Relaxed structures: P63/mmc Ti2AlN(0001) on Fm-3m Cu(111)

9 cells of Ti2AlN(0001) on 13 of Cu(111), with [2-1-10] along [3-41]; the film is strained by +2.0% and +2.0% in the plane and −1.0% along its normal. The learned potential PET-MAD placed the film on the substrate, for up to three pairs of terminations. DFT then relaxed up to 6 Å on each side of the interface, with the rest of the substrate held and the rest of the film rigid, and the same atoms of each slab alone.

The interface (18 Al, 78 Cu, 18 N and 36 Ti atoms), relaxed in r2SCAN+rVV10:
150
Lattice="-2.5239 8.7432 0 -6.3098 -6.5574 0 0 0 38.4" pbc="T T F"
Cu -6.309 -3.648 7.424
Cu -3.785 -3.648 7.424
Cu -7.571 -1.462 7.424
Cu -5.047 -1.462 7.424
Cu -2.523 -1.462 7.424
Cu -6.309 0.724 7.424
Cu -3.785 0.724 7.424
Cu -1.261 0.724 7.424
Cu -7.571 2.909 7.424
Cu -5.047 2.909 7.424
Cu -2.523 2.909 7.424
Cu -3.785 5.095 7.424
Cu -2.523 7.281 7.424
Cu -6.31 -5.106 9.452
Cu -5.048 -2.92 9.452
Cu -6.31 -0.734 9.452
Cu -3.786 -0.734 9.452
Cu -1.262 -0.734 9.452
Cu -7.572 1.452 9.452
Cu -5.048 1.452 9.452
Cu -2.524 1.452 9.452
Cu -6.31 3.638 9.452
Cu -3.786 3.638 9.452
Cu -1.262 3.638 9.452
Cu -5.048 5.823 9.452
Cu -2.524 5.823 9.452
Cu -5.043 -4.369 11.484
Cu -6.305 -2.184 11.484
Cu -3.781 -2.184 11.484
Cu -7.567 0.002 11.484
Cu -5.043 0.002 11.484
Cu -2.519 0.002 11.484
Cu -8.829 2.188 11.484
Cu -6.305 2.188 11.484
Cu -3.781 2.188 11.484
Cu -1.257 2.188 11.484
Cu -5.043 4.374 11.484
Cu -2.519 4.374 11.484
Cu -3.781 6.559 11.484
Cu -2.513 -1.461 13.537
Cu -7.562 -1.434 13.543
Cu -6.321 0.73 13.525
Cu -3.776 0.727 13.512
Cu -1.251 0.734 13.527
Cu -7.587 2.925 13.54
Cu -5.058 2.925 13.513
Cu -2.512 2.938 13.514
Cu -3.781 5.124 13.524
Cu -2.525 7.298 13.532
Cu -6.304 -3.627 13.566
Cu -3.785 -3.636 13.563
Cu -5.04 -1.454 13.562
Cu -5.045 1.439 15.496
Cu -2.499 1.501 15.51
Cu -3.81 3.688 15.503
Cu -6.351 -5.06 15.634
Cu -6.267 -0.69 15.628
Cu -3.709 -0.741 15.581
Cu -1.238 -0.712 15.592
Cu -7.591 1.456 15.586
Cu -6.37 3.611 15.588
Cu -1.264 3.745 15.595
Cu -5.037 5.811 15.627
Cu -2.526 5.875 15.597
Cu -5.036 -2.899 15.651
Cu -3.812 2.228 17.419
Cu -4.745 -0.024 17.644
Cu -2.301 0.231 17.635
Cu -6.254 1.917 17.619
Cu -2.799 4.487 17.644
Cu -5.166 -4.386 17.741
Cu -3.699 -2.238 17.733
Cu -6.242 -2.074 17.738
Cu -7.588 -0.089 17.703
Cu -8.726 2.193 17.703
Cu -1.37 2.485 17.668
Cu -5.252 4.19 17.659
Cu -3.822 6.671 17.709
Ti -3.71 2.175 19.832
Ti -4.984 -2.924 19.877
Ti -2.896 -0.778 19.865
Ti -5.856 -0.027 19.859
Ti -0.755 1.438 19.852
Ti -6.693 2.946 19.852
Ti -1.584 4.37 19.856
Ti -4.56 5.128 19.864
Ti -2.464 7.277 19.883
N -5.409 1.701 20.948
N -6.663 -3.413 20.991
N -4.574 -1.216 20.993
N -7.512 -0.494 21.002
N -2.46 0.958 20.959
N -8.343 2.424 20.997
N -3.296 3.883 20.956
N -6.235 4.618 20.994
N -4.143 6.803 21.007
Ti -5.402 -4.619 22.135
Ti -3.302 -2.429 22.139
Ti -6.246 -1.704 22.136
Ti -1.201 -0.24 22.124
Ti -4.144 0.493 22.111
Ti -7.078 1.218 22.121
Ti -2.042 2.665 22.112
Ti -4.976 3.394 22.11
Ti -2.879 5.577 22.126
Al -4.983 -2.917 24.344
Al -2.88 -0.732 24.344
Al -5.824 -0.003 24.344
Al -0.776 1.454 24.344
Al -3.721 2.183 24.344
Al -6.665 2.911 24.344
Al -1.617 4.369 24.344
Al -4.562 5.097 24.344
Al -2.459 7.283 24.344
Ti -5.405 -4.616 26.533
Ti -3.301 -2.43 26.533
Ti -6.246 -1.701 26.533
Ti -1.198 -0.244 26.533
Ti -4.143 0.484 26.533
Ti -7.087 1.213 26.533
Ti -2.04 2.67 26.533
Ti -4.984 3.399 26.533
Ti -2.881 5.585 26.533
N -6.666 -3.4 27.667
N -4.563 -1.214 27.667
N -7.508 -0.486 27.667
N -2.46 0.971 27.667
N -5.404 1.7 27.667
N -8.349 2.429 27.667
N -3.301 3.886 27.667
N -6.246 4.614 27.667
N -4.142 6.8 27.667
Ti -4.983 -2.916 28.821
Ti -2.879 -0.73 28.821
Ti -5.824 -0.002 28.821
Ti -0.776 1.456 28.821
Ti -3.721 2.184 28.821
Ti -6.665 2.913 28.821
Ti -1.617 4.37 28.821
Ti -4.562 5.099 28.821
Ti -2.459 7.284 28.821
Al -5.4 -4.615 31.034
Al -3.297 -2.429 31.034
Al -6.242 -1.701 31.034
Al -1.194 -0.243 31.034
Al -4.138 0.485 31.034
Al -7.083 1.214 31.034
Al -2.035 2.671 31.034
Al -4.979 3.4 31.034
Al -2.876 5.585 31.034

The strained slab of P63/mmc Ti2AlN(0001) alone (18 Al, 18 N and 36 Ti atoms), relaxed in r2SCAN+rVV10:
72
Lattice="-2.5239 8.7432 0 -6.3098 -6.5574 0 0 0 25.6" pbc="T T F"
Ti -4.971 -2.93 7.208
Ti -2.868 -0.744 7.208
Ti -5.812 -0.015 7.208
Ti -0.764 1.442 7.208
Ti -3.709 2.17 7.208
Ti -6.654 2.899 7.208
Ti -1.606 4.356 7.208
Ti -4.55 5.085 7.208
Ti -2.447 7.271 7.208
N -6.652 -3.411 8.31
N -4.549 -1.225 8.31
N -7.494 -0.496 8.31
N -2.446 0.961 8.31
N -5.39 1.689 8.31
N -8.335 2.418 8.31
N -3.287 3.875 8.31
N -6.232 4.604 8.31
N -4.128 6.79 8.31
Ti -5.39 -4.622 9.457
Ti -3.287 -2.436 9.457
Ti -6.231 -1.708 9.457
Ti -1.183 -0.251 9.457
Ti -4.128 0.478 9.457
Ti -7.072 1.207 9.457
Ti -2.025 2.664 9.457
Ti -4.969 3.392 9.457
Ti -2.866 5.578 9.457
Al -4.97 -2.927 11.682
Al -2.866 -0.741 11.682
Al -5.811 -0.013 11.682
Al -0.763 1.444 11.682
Al -3.708 2.173 11.682
Al -6.652 2.902 11.682
Al -1.605 4.359 11.682
Al -4.549 5.087 11.682
Al -2.446 7.273 11.682
Ti -5.392 -4.626 13.872
Ti -3.289 -2.44 13.872
Ti -6.233 -1.711 13.872
Ti -1.185 -0.254 13.872
Ti -4.13 0.475 13.872
Ti -7.074 1.203 13.872
Ti -2.026 2.66 13.872
Ti -4.971 3.389 13.872
Ti -2.868 5.575 13.872
N -6.653 -3.41 15.006
N -4.55 -1.224 15.006
N -7.495 -0.496 15.006
N -2.447 0.962 15.006
N -5.391 1.69 15.006
N -8.336 2.419 15.006
N -3.288 3.876 15.006
N -6.233 4.605 15.006
N -4.129 6.79 15.006
Ti -4.97 -2.926 16.16
Ti -2.866 -0.74 16.16
Ti -5.811 -0.011 16.16
Ti -0.763 1.446 16.16
Ti -3.708 2.174 16.16
Ti -6.652 2.903 16.16
Ti -1.604 4.36 16.16
Ti -4.549 5.089 16.16
Ti -2.446 7.275 16.16
Al -5.387 -4.625 18.373
Al -3.284 -2.439 18.373
Al -6.229 -1.711 18.373
Al -1.181 -0.253 18.373
Al -4.125 0.475 18.373
Al -7.07 1.204 18.373
Al -2.022 2.661 18.373
Al -4.967 3.39 18.373
Al -2.863 5.575 18.373

The interface (18 Al, 78 Cu, 18 N and 36 Ti atoms), relaxed in r2SCAN+rVV10:
150
Lattice="-2.5239 8.7432 0 -6.3098 -6.5574 0 0 0 38.4" pbc="T T F"
Cu -6.309 -3.648 7.498
Cu -3.785 -3.648 7.498
Cu -7.571 -1.462 7.498
Cu -5.047 -1.462 7.498
Cu -2.523 -1.462 7.498
Cu -6.309 0.724 7.498
Cu -3.785 0.724 7.498
Cu -1.261 0.724 7.498
Cu -7.571 2.909 7.498
Cu -5.047 2.909 7.498
Cu -2.523 2.909 7.498
Cu -3.785 5.095 7.498
Cu -2.523 7.281 7.498
Cu -6.31 -5.106 9.526
Cu -5.048 -2.92 9.526
Cu -6.31 -0.734 9.526
Cu -3.786 -0.734 9.526
Cu -1.262 -0.734 9.526
Cu -7.572 1.452 9.526
Cu -5.048 1.452 9.526
Cu -2.524 1.452 9.526
Cu -6.31 3.638 9.526
Cu -3.786 3.638 9.526
Cu -1.262 3.638 9.526
Cu -5.048 5.823 9.526
Cu -2.524 5.823 9.526
Cu -5.043 -4.369 11.559
Cu -6.305 -2.184 11.559
Cu -3.781 -2.184 11.559
Cu -7.567 0.002 11.559
Cu -5.043 0.002 11.559
Cu -2.519 0.002 11.559
Cu -8.829 2.188 11.559
Cu -6.305 2.188 11.559
Cu -3.781 2.188 11.559
Cu -1.257 2.188 11.559
Cu -5.043 4.374 11.559
Cu -2.519 4.374 11.559
Cu -3.781 6.559 11.559
Cu -6.319 -3.636 13.636
Cu -3.792 -3.626 13.604
Cu -5.045 -1.455 13.636
Cu -7.568 -1.44 13.633
Cu -2.518 -1.441 13.615
Cu -6.315 0.733 13.603
Cu -3.775 0.724 13.592
Cu -1.26 0.726 13.614
Cu -7.59 2.92 13.593
Cu -5.046 2.926 13.568
Cu -2.516 2.923 13.598
Cu -3.781 5.131 13.588
Cu -2.531 7.301 13.616
Cu -7.584 1.458 15.647
Cu -5.011 1.47 15.578
Cu -2.498 1.484 15.633
Cu -6.335 3.628 15.573
Cu -3.796 3.703 15.566
Cu -5.072 5.869 15.635
Cu -6.329 -5.11 15.681
Cu -5.07 -2.923 15.697
Cu -6.286 -0.702 15.699
Cu -3.759 -0.71 15.683
Cu -1.269 -0.708 15.727
Cu -1.283 3.693 15.694
Cu -2.546 5.885 15.678
Cu -6.235 2.123 17.585
Cu -3.747 2.315 17.567
Cu -5.15 4.367 17.559
Cu -5.046 -4.476 17.719
Cu -4.944 0.076 17.725
Cu -2.638 4.468 17.715
Cu -6.322 -2.157 17.811
Cu -3.868 -2.186 17.753
Cu -7.546 -0.026 17.757
Cu -2.481 0.144 17.84
Cu -8.776 2.113 17.849
Cu -1.232 2.279 17.752
Cu -3.929 6.576 17.838
Al -5.061 -3.269 19.834
Al -6.034 -0.484 19.835
Al -3.896 1.52 19.806
Al -6.939 2.605 19.812
Al -1.632 3.823 19.83
Al -4.448 4.722 19.804
Al -2.944 -1.224 19.859
Al -0.956 0.981 19.863
Al -2.541 6.901 19.861
Ti -6.766 -3.869 22.043
Ti -4.673 -1.663 22.044
Ti -7.627 -0.955 22.046
Ti -2.574 0.5 22.049
Ti -5.535 1.241 22.017
Ti -3.403 3.408 22.01
Ti -6.345 4.171 22.012
Ti -4.244 6.347 22.048
Ti -8.467 1.974 22.054
N -5.502 -5.068 23.178
N -3.407 -2.882 23.175
N -6.354 -2.158 23.182
N -1.306 -0.699 23.197
N -4.26 0.036 23.178
N -7.201 0.757 23.179
N -2.146 2.211 23.175
N -5.092 2.943 23.151
N -2.991 5.118 23.176
Ti -5.087 -3.368 24.332
Ti -2.991 -1.182 24.337
Ti -5.932 -0.449 24.333
Ti -0.883 1.007 24.337
Ti -3.833 1.737 24.325
Ti -6.767 2.466 24.325
Ti -1.727 3.914 24.331
Ti -4.669 4.641 24.323
Ti -2.565 6.83 24.336
Al -6.775 -3.856 26.538
Al -4.671 -1.67 26.538
Al -7.616 -0.941 26.538
Al -2.568 0.516 26.538
Al -5.513 1.245 26.538
Al -8.457 1.973 26.538
Al -3.409 3.43 26.538
Al -6.354 4.159 26.538
Al -4.251 6.345 26.538
Ti -5.09 -3.371 28.754
Ti -2.987 -1.185 28.754
Ti -5.931 -0.457 28.754
Ti -0.884 1 28.754
Ti -3.828 1.729 28.754
Ti -6.773 2.457 28.754
Ti -1.725 3.915 28.754
Ti -4.67 4.643 28.754
Ti -2.566 6.829 28.754
N -5.513 -5.071 29.87
N -3.41 -2.885 29.87
N -6.354 -2.156 29.87
N -1.306 -0.699 29.87
N -4.251 0.03 29.87
N -7.195 0.758 29.87
N -2.147 2.215 29.87
N -5.092 2.944 29.87
N -2.989 5.13 29.87
Ti -6.77 -3.857 30.993
Ti -4.667 -1.671 30.993
Ti -7.612 -0.943 30.993
Ti -2.564 0.514 30.993
Ti -5.508 1.243 30.993
Ti -8.453 1.972 30.993
Ti -3.405 3.429 30.993
Ti -6.35 4.157 30.993
Ti -4.246 6.343 30.993

The strained slab of P63/mmc Ti2AlN(0001) alone (18 Al, 18 N and 36 Ti atoms), relaxed in r2SCAN+rVV10:
72
Lattice="-2.5239 8.7432 0 -6.3098 -6.5574 0 0 0 25.6" pbc="T T F"
Al -5.092 -3.383 7.212
Al -2.99 -1.197 7.212
Al -5.934 -0.469 7.212
Al -0.886 0.988 7.212
Al -3.831 1.718 7.212
Al -6.775 2.446 7.212
Al -1.728 3.903 7.212
Al -4.672 4.631 7.212
Al -2.569 6.818 7.212
Ti -6.774 -3.863 9.405
Ti -4.671 -1.677 9.406
Ti -7.616 -0.948 9.405
Ti -2.568 0.509 9.405
Ti -5.512 1.238 9.405
Ti -8.457 1.966 9.405
Ti -3.409 3.423 9.405
Ti -6.354 4.152 9.406
Ti -4.25 6.338 9.405
N -5.512 -5.077 10.573
N -3.409 -2.891 10.573
N -6.353 -2.163 10.573
N -1.306 -0.705 10.573
N -4.25 0.023 10.573
N -7.195 0.752 10.573
N -2.147 2.209 10.573
N -5.091 2.938 10.573
N -2.988 5.124 10.573
Ti -5.092 -3.378 11.717
Ti -2.988 -1.192 11.717
Ti -5.933 -0.463 11.716
Ti -0.885 0.994 11.717
Ti -3.83 1.723 11.717
Ti -6.774 2.451 11.717
Ti -1.726 3.908 11.717
Ti -4.671 4.637 11.716
Ti -2.568 6.823 11.717
Al -6.774 -3.862 13.919
Al -4.671 -1.676 13.919
Al -7.615 -0.948 13.919
Al -2.567 0.51 13.919
Al -5.512 1.238 13.919
Al -8.457 1.967 13.919
Al -3.409 3.424 13.919
Al -6.353 4.153 13.919
Al -4.25 6.338 13.919
Ti -5.089 -3.378 16.135
Ti -2.986 -1.192 16.135
Ti -5.931 -0.463 16.135
Ti -0.883 0.994 16.135
Ti -3.828 1.722 16.135
Ti -6.772 2.451 16.135
Ti -1.724 3.908 16.135
Ti -4.669 4.637 16.135
Ti -2.566 6.823 16.135
N -5.512 -5.077 17.251
N -3.409 -2.891 17.251
N -6.353 -2.163 17.251
N -1.306 -0.705 17.251
N -4.25 0.023 17.251
N -7.195 0.752 17.251
N -2.147 2.209 17.251
N -5.091 2.938 17.251
N -2.988 5.123 17.251
Ti -6.77 -3.864 18.374
Ti -4.666 -1.678 18.374
Ti -7.611 -0.949 18.374
Ti -2.563 0.508 18.374
Ti -5.508 1.237 18.374
Ti -8.452 1.965 18.374
Ti -3.404 3.422 18.374
Ti -6.349 4.151 18.374
Ti -4.246 6.337 18.374
